Relaxed crystal structures

YAlSe3 (Cmcm), relaxed in r2SCAN+rVV10:
{"group": "Cmcm", "cell": {"a": 4.027, "b": 16.681, "c": 7.433}, "sites": [["Y", "4c", 0, 0.1924, 0.25], ["Al", "4c", 0, 0.4374, 0.25], ["Se", "4c", 0, 0.0149, 0.25], ["Se", "8f", 0, 0.3371, 0.0183]]}
